Monoclinic BaSb2O4 from first principles

BaSb2O4 was built from BaBi2O4 (C2/m; itself a constructed crystal) by replacing Bi by Sb.

Method
VASP relaxed the cell in rev-vdW-DF2, with PBE PAW potentials (O, Sb, Ba_sv_GW), a 520 eV cutoff, Gaussian smearing of 0.02 eV. That geometry also served for the hybrid HSE06+D3(BJ) (VASP). A copy was also relaxed with the machine-learned potential MACE-MPA-0+D3(BJ).

Computing times, on virtual CPUs of a shared Intel Xeon server
Method | k-points | One run
rev-vdW-DF2 (VASP) | 5×4×5 | 2.6 min on 6 CPUs
r2SCAN+D3(BJ) (VASP) | 5×4×5 | 4.2 min on 6 CPUs
MS0 (VASP) | 5×4×5 | 7.9 min on 2 CPUs
DD-PBE0 (VASP) | 3×2×3 | 3.5 min on 16 CPUs
HSE06+D3(BJ) (VASP) | 3×2×3 | 4.9 min on 16 CPUs
MACE-MPA-0+D3(BJ) | n/a | under 1 s on 1 CPU
One run is the wall time to compute the 14-atom cell from scratch, at fixed geometry with those k-points, plus any analysis of its bands, orbitals and charges, which differs between methods. One run of DD-PBE0 (VASP) leaves out the run for its permittivity.

Spin-orbit coupling is left out of the properties listed below, though the crystal holds Sb. A review of the runs doubts the harmonic-mean electron mass and band gap from r2SCAN+D3(BJ) (VASP), as this method may have relaxed the cell to another structure than the given one.

Structure
The crystal is monoclinic (C2/m). Its primitive cell in extended XYZ format, in Å:
14
Lattice="0 4.2754 0 -1.0577 0 6.8132 9.9463 -2.1377 -0.3419" pbc="T T T"
O 1.742 0 1.084
O 7.146 2.138 5.387
O 2.78 0 5.755
O 6.109 2.138 0.717
O 5.622 0 4.034
O 3.267 2.138 2.437
O 8.078 0 -0.019
O 0.811 2.138 6.491
Ba 4.695 0 1.538
Ba 4.193 2.138 4.933
Sb 0.841 0 5.846
Sb 8.047 2.138 0.625
Sb 7.418 0 4.778
Sb 1.471 2.138 1.693

Properties
Method | Band gap (eV) | Formation energy (eV/atom) | Volume per atom (Å³) | Harmonic-mean electron mass (m_e)
rev-vdW-DF2 | 2.98 | −2.015 | 20.58 | 2.536
HSE06+D3(BJ) | 4.07 | n/a | n/a | n/a
MACE-MPA-0+D3(BJ) | n/a | −2.043 | 20.80 | n/a

In rev-vdW-DF2 the gap is indirect; the valence edge is mainly O p; the conduction edge is mainly O p, Sb p and Sb s. r2SCAN+D3(BJ) in the program VASP disagrees on the harmonic-mean electron mass, giving 1.259 m_e.

Stability
At 0 K, MACE-MPA-0+D3(BJ) finds it unstable against strain.